Relaxed surfaces of As4GaGe4Al3O24 (Pmm2)

Miller indices refer to the conventional cell with roughly a = 6.2 Å, b = 6.2 Å, c = 8.5 Å. A slab's termination, or an adsorbate's site, needn't be the most stable one. Unless it was free, the lattice is the bulk crystal's, which may come from another functional.

A (110) slab (9 Al, 12 As, 3 Ga, 12 Ge and 72 O atoms), relaxed in r2SCAN+rVV10 with the first 48 atoms held:
108
Lattice="8.5337 0 0 0 8.7495 0 0 0 26.6402" pbc="T T F"
O 1.385 3.543 10.873
O 4.267 3.51 10.906
O 7.141 3.542 10.874
O 1.339 7.904 10.886
O 4.309 7.87 10.921
O 7.138 7.918 10.873
O 8.525 1.323 11.348
O 8.524 5.695 11.345
O 2.874 1.373 11.398
O 5.656 1.356 11.381
O 2.875 5.734 11.384
O 5.664 5.728 11.378
Ge 1.4 2.197 12.22
As 4.276 2.197 12.22
Al 7.113 2.197 12.22
Ge 1.403 6.572 12.22
As 4.279 6.572 12.22
Al 7.114 6.572 12.22
O 2.874 3.02 13.043
O 5.656 3.037 13.06
O 8.525 3.07 13.093
O 2.875 7.409 13.057
O 5.664 7.415 13.063
O 8.524 7.448 13.096
O 4.267 0.883 13.535
O 4.309 5.273 13.52
O 1.385 0.85 13.568
O 7.141 0.851 13.567
O 1.339 5.239 13.555
O 7.138 5.225 13.568
Al 2.847 0.011 14.408
Ge 5.68 0.011 14.408
As 8.532 0.011 14.408
Ga 2.845 4.386 14.408
Ge 5.69 4.386 14.408
As 8.517 4.386 14.408
O 7.138 3.547 15.248
O 1.385 7.922 15.247
O 7.141 7.921 15.249
O 1.339 3.533 15.261
O 4.309 3.499 15.295
O 4.267 7.889 15.28
O 8.524 1.324 15.72
O 8.525 5.702 15.722
O 2.875 1.363 15.758
O 5.664 1.357 15.753
O 5.656 5.735 15.756
O 2.874 5.752 15.772
O 0.023 1.722 6.849
O 2.913 1.497 6.918
O 5.605 1.625 6.889
O 2.918 5.783 6.918
O 5.613 5.94 6.906
O 0.021 6.045 6.862
Ge 1.415 2.115 7.825
Al 7.117 2.173 7.84
Ge 1.424 6.433 7.815
As 4.277 2.092 7.869
As 4.275 6.411 7.862
Al 7.121 6.525 7.855
O 2.882 7.508 8.499
O 2.879 3.146 8.592
O 5.654 3.181 8.625
O 5.649 7.527 8.62
O 8.53 3.227 8.675
O 8.528 7.582 8.67
O 1.36 0.92 9.212
O 4.302 0.941 9.196
O 7.127 0.914 9.205
O 1.412 5.28 9.238
O 4.254 5.3 9.225
O 7.132 5.287 9.221
As 8.515 0.018 10.017
Al 2.841 4.367 10.05
Ge 5.692 4.376 10.048
As 8.53 4.395 10.032
Ga 2.838 8.724 10.027
Ge 5.701 8.748 10.03
Ge 1.417 2.181 16.592
As 4.277 2.204 16.605
Al 7.108 2.19 16.582
Ge 1.416 6.572 16.59
As 4.268 6.591 16.606
Al 7.105 6.56 16.585
O 2.866 3.092 17.408
O 5.686 3.097 17.398
O 8.516 3.115 17.411
O 2.863 7.475 17.408
O 5.673 7.47 17.401
O 8.517 7.49 17.415
O 1.337 0.989 18.021
O 4.306 1.042 17.963
O 7.142 0.97 18.036
O 7.145 5.339 18.045
O 1.381 5.355 17.997
O 4.267 5.406 17.953
As 0.002 4.263 18.744
As 8.51 8.648 18.744
Al 2.851 4.339 18.773
Ge 5.688 4.288 18.79
Ge 5.689 8.684 18.778
Ga 2.838 8.708 18.892
O 7.18 3.679 19.711
O 1.335 3.776 19.708
O 7.158 8.059 19.701
O 4.292 3.875 19.755
O 1.25 8.15 19.785
O 4.36 8.266 19.842

A (100) slab (6 Al, 8 As, 2 Ga, 8 Ge and 48 O atoms), relaxed in r2SCAN+rVV10 with the first 30 atoms held:
72
Lattice="6.1842 0 0 0 8.5337 0 0 0 25.698" pbc="T T F"
O 1.206 1.339 11.3
O 4.978 1.339 11.3
Ge 3.092 1.403 11.3
Ga 0 2.845 11.3
O 1.255 4.309 11.3
As 3.092 4.279 11.3
O 4.93 4.309 11.3
Ge 0 5.69 11.3
O 1.187 7.138 11.3
Al 3.092 7.114 11.3
O 4.997 7.138 11.3
As 0 8.517 11.3
O 3.092 2.875 12.483
O 3.092 5.664 12.492
O 3.092 8.524 12.538
O 0 2.874 13.23
O 0 5.656 13.206
O 0 8.525 13.16
Ge 0 1.4 14.394
O 1.905 1.385 14.394
O 4.279 1.385 14.394
Al 3.092 2.847 14.394
As 0 4.276 14.394
O 1.859 4.267 14.394
O 4.325 4.267 14.394
Ge 3.092 5.68 14.394
Al 0 7.113 14.394
O 1.904 7.141 14.394
O 4.281 7.141 14.394
As 3.092 8.532 14.394
O 0 2.903 6.927
O 0 0.011 6.979
O 0 5.647 6.987
Ge 0 1.41 8.002
As 0 4.287 8.025
O 1.933 4.273 8.042
O 4.251 4.273 8.042
O 1.96 1.38 8.077
O 4.224 1.38 8.077
Al 0 7.131 8.061
O 1.945 7.153 8.068
O 4.239 7.153 8.068
As 3.092 0.008 8.332
Al 3.092 2.854 8.294
Ge 3.092 5.673 8.305
O 0 2.875 9.308
O 0 5.656 9.393
O 0 8.529 9.469
O 3.092 2.874 10.111
O 3.092 5.676 10.11
O 3.092 8.515 10.072
O 0 2.873 15.574
O 0 5.668 15.579
O 0 8.517 15.619
O 3.092 8.531 16.223
O 3.092 5.66 16.297
O 3.092 2.876 16.354
Ge 0 5.685 17.386
As 0 8.523 17.361
Ga 0 2.849 17.462
O 1.147 1.324 17.645
O 5.038 1.324 17.645
O 1.148 7.147 17.618
Al 3.092 7.127 17.639
O 5.037 7.147 17.618
Ge 3.092 1.399 17.676
O 1.177 4.321 17.679
As 3.092 4.293 17.657
O 5.007 4.321 17.679
O 3.092 0.004 18.714
O 3.092 2.898 18.743
O 3.092 5.649 18.706

A (010) slab (6 Al, 8 As, 2 Ga, 8 Ge and 48 O atoms), relaxed in r2SCAN+rVV10 with the first 30 atoms held:
72
Lattice="6.1895 0 0 0 8.5337 0 0 0 25.7044" pbc="T T F"
As 0 0.016 11.295
O 1.86 0.009 11.295
O 4.33 0.009 11.295
Al 3.095 1.421 11.295
Ge 0 2.844 11.295
O 1.907 2.877 11.295
O 4.283 2.877 11.295
As 3.095 4.257 11.295
Ga 0 5.689 11.295
O 1.93 5.66 11.295
O 4.259 5.66 11.295
Ge 3.095 7.134 11.295
O 0 1.396 12.483
O 0 7.195 12.502
O 0 4.224 12.55
O 3.095 1.393 13.199
O 3.095 4.267 13.154
O 3.095 7.148 13.201
O 1.239 0.009 14.388
As 3.095 0.002 14.388
O 4.951 0.009 14.388
Al 0 1.419 14.388
O 1.192 2.87 14.388
Ge 3.095 2.854 14.388
O 4.998 2.87 14.388
As 0 4.254 14.388
O 1.184 5.659 14.388
Al 3.095 5.686 14.388
O 5.006 5.659 14.388
Ge 0 7.131 14.388
O 3.095 1.369 6.939
O 3.095 4.259 6.985
O 3.095 7.16 6.995
O 1.161 0.001 8.024
O 5.028 0.001 8.024
O 1.133 2.883 8.047
Ge 3.095 2.858 8.012
O 5.056 2.883 8.047
As 3.095 8.522 8.036
O 1.147 5.65 8.076
O 5.043 5.65 8.076
Al 3.095 5.674 8.059
Al 0 1.415 8.277
As 0 4.25 8.31
Ge 0 7.137 8.286
O 3.095 1.393 9.338
O 3.095 7.149 9.395
O 3.095 4.261 9.467
O 0 4.226 10.045
O 0 1.399 10.097
O 0 7.189 10.088
O 3.095 1.395 15.579
O 3.095 4.282 15.608
O 3.095 7.134 15.57
O 0 4.232 16.211
O 0 1.397 16.327
O 0 7.187 16.291
As 3.095 4.255 17.35
Al 3.095 1.419 17.392
Ge 3.095 7.141 17.377
As 0 0.007 17.629
O 1.935 0.004 17.635
O 4.254 0.004 17.635
Ge 0 2.857 17.637
O 1.963 2.892 17.6
O 4.227 2.892 17.6
O 1.967 5.651 17.626
O 4.223 5.651 17.626
Ga 0 5.684 17.721
O 0 1.384 18.72
O 0 4.186 18.768
O 0 7.242 18.754

A (110) slab (15 Al, 20 As, 5 Ga, 20 Ge and 120 O atoms), relaxed in r2SCAN+rVV10 with the first 72 atoms held:
180
Lattice="8.5337 0 0 0 8.7495 0 0 0 35.3897" pbc="T T F"
O 4.267 0.883 13.535
O 4.309 5.273 13.52
O 1.385 0.85 13.568
O 7.141 0.851 13.567
O 1.339 5.239 13.555
O 7.138 5.225 13.568
Al 2.847 0.011 14.408
Ge 5.68 0.011 14.408
As 8.532 0.011 14.408
Ga 2.845 4.386 14.408
Ge 5.69 4.386 14.408
As 8.517 4.386 14.408
O 7.138 3.547 15.248
O 1.385 7.922 15.247
O 7.141 7.921 15.249
O 1.339 3.533 15.261
O 4.309 3.499 15.295
O 4.267 7.889 15.28
O 8.524 1.324 15.72
O 8.525 5.702 15.722
O 2.875 1.363 15.758
O 5.664 1.357 15.753
O 5.656 5.735 15.756
O 2.874 5.752 15.772
Ge 1.403 2.2 16.595
As 4.279 2.2 16.595
Al 7.114 2.2 16.595
Ge 1.4 6.575 16.595
As 4.276 6.575 16.595
Al 7.113 6.575 16.595
O 2.875 3.038 17.432
O 5.664 3.044 17.438
O 2.874 7.399 17.418
O 5.656 7.416 17.435
O 8.524 3.077 17.471
O 8.525 7.449 17.468
O 1.339 0.868 17.929
O 4.309 0.902 17.895
O 7.138 0.854 17.943
O 1.385 5.229 17.943
O 7.141 5.23 17.942
O 4.267 5.261 17.91
Ga 2.845 0.015 18.783
Ge 5.69 0.015 18.783
As 8.517 0.015 18.783
Al 2.847 4.39 18.783
Ge 5.68 4.39 18.783
As 8.532 4.39 18.783
O 7.141 3.55 19.623
O 1.385 3.551 19.622
O 1.339 7.912 19.636
O 7.138 7.925 19.622
O 4.267 3.518 19.655
O 4.309 7.878 19.67
O 8.525 1.331 20.097
O 2.874 1.381 20.147
O 5.656 1.364 20.13
O 2.875 5.741 20.133
O 5.664 5.736 20.127
O 8.524 5.703 20.094
Ge 1.4 2.204 20.97
As 4.276 2.204 20.97
Al 7.113 2.204 20.97
Ge 1.403 6.579 20.97
As 4.279 6.579 20.97
Al 7.114 6.579 20.97
O 2.874 3.028 21.793
O 5.656 3.045 21.81
O 8.525 3.078 21.843
O 2.875 7.416 21.807
O 5.664 7.422 21.812
O 8.524 7.455 21.846
O 0.023 1.738 6.843
O 2.913 1.508 6.911
O 5.604 1.64 6.883
O 2.919 5.767 6.92
O 5.613 5.927 6.906
O 0.022 6.033 6.861
Ge 1.416 2.126 7.819
Al 7.117 2.185 7.836
Ge 1.425 6.429 7.811
As 4.277 2.102 7.864
As 4.276 6.407 7.858
Al 7.121 6.523 7.852
O 2.882 7.513 8.477
O 2.879 3.155 8.587
O 5.655 3.19 8.622
O 5.65 7.532 8.602
O 8.53 3.236 8.673
O 8.527 7.588 8.654
O 1.36 0.927 9.204
O 4.302 0.946 9.189
O 7.127 0.922 9.197
O 1.414 5.29 9.245
O 4.254 5.308 9.233
O 7.132 5.296 9.229
As 8.515 0.022 10.003
As 8.531 4.4 10.035
Ga 2.838 8.722 10.011
Ge 5.699 8.748 10.018
Al 2.842 4.369 10.052
Ge 5.692 4.377 10.052
O 1.388 3.542 10.868
O 4.265 3.496 10.894
O 7.143 3.548 10.877
O 4.303 7.845 10.886
O 1.343 7.894 10.86
O 7.138 7.927 10.859
O 8.526 1.318 11.346
O 5.655 1.344 11.383
O 2.875 1.357 11.397
O 2.875 5.724 11.403
O 5.664 5.722 11.391
O 8.525 5.695 11.356
Ge 1.402 2.192 12.214
As 4.274 2.185 12.218
Al 7.113 2.194 12.218
Ge 1.405 6.577 12.22
As 4.277 6.57 12.222
Al 7.114 6.579 12.217
O 2.875 3.018 13.039
O 5.654 3.036 13.055
O 8.526 3.068 13.091
O 2.876 7.416 13.053
O 5.66 7.423 13.054
O 8.525 7.453 13.09
O 1.383 0.861 22.324
O 4.267 0.892 22.289
O 7.142 0.863 22.323
O 1.339 5.249 22.311
O 7.139 5.235 22.322
O 4.308 5.281 22.275
Al 2.847 0.018 23.158
Ge 5.68 0.018 23.159
As 8.531 0.011 23.155
Ga 2.844 4.392 23.166
Ge 5.689 4.397 23.163
As 8.518 4.388 23.159
O 1.339 3.525 24.005
O 4.309 3.496 24.041
O 7.138 3.541 23.984
O 1.384 7.921 23.988
O 4.267 7.894 24.023
O 7.14 7.916 23.986
O 5.665 1.35 24.523
O 8.525 1.305 24.496
O 2.878 1.365 24.519
O 5.655 5.74 24.521
O 8.523 5.693 24.493
O 2.874 5.772 24.527
Ge 1.417 2.183 25.348
Al 7.11 2.194 25.337
Ge 1.415 6.583 25.345
Al 7.105 6.568 25.34
As 4.278 2.211 25.362
As 4.267 6.606 25.362
O 5.687 3.11 26.147
O 2.866 3.104 26.158
O 8.516 3.127 26.158
O 2.862 7.493 26.159
O 5.673 7.487 26.151
O 8.516 7.505 26.163
O 4.305 1.057 26.729
O 4.266 5.422 26.71
O 1.338 1.004 26.786
O 7.142 0.984 26.802
O 1.382 5.37 26.755
O 7.145 5.353 26.804
As 0.002 4.272 27.496
Al 2.851 4.35 27.525
Ge 5.689 4.298 27.543
Ge 5.689 8.695 27.535
As 8.51 8.657 27.5
Ga 2.838 8.718 27.65
O 7.181 3.684 28.462
O 1.335 3.783 28.459
O 4.292 3.882 28.505
O 7.158 8.061 28.454
O 1.248 8.154 28.54
O 4.36 8.27 28.597
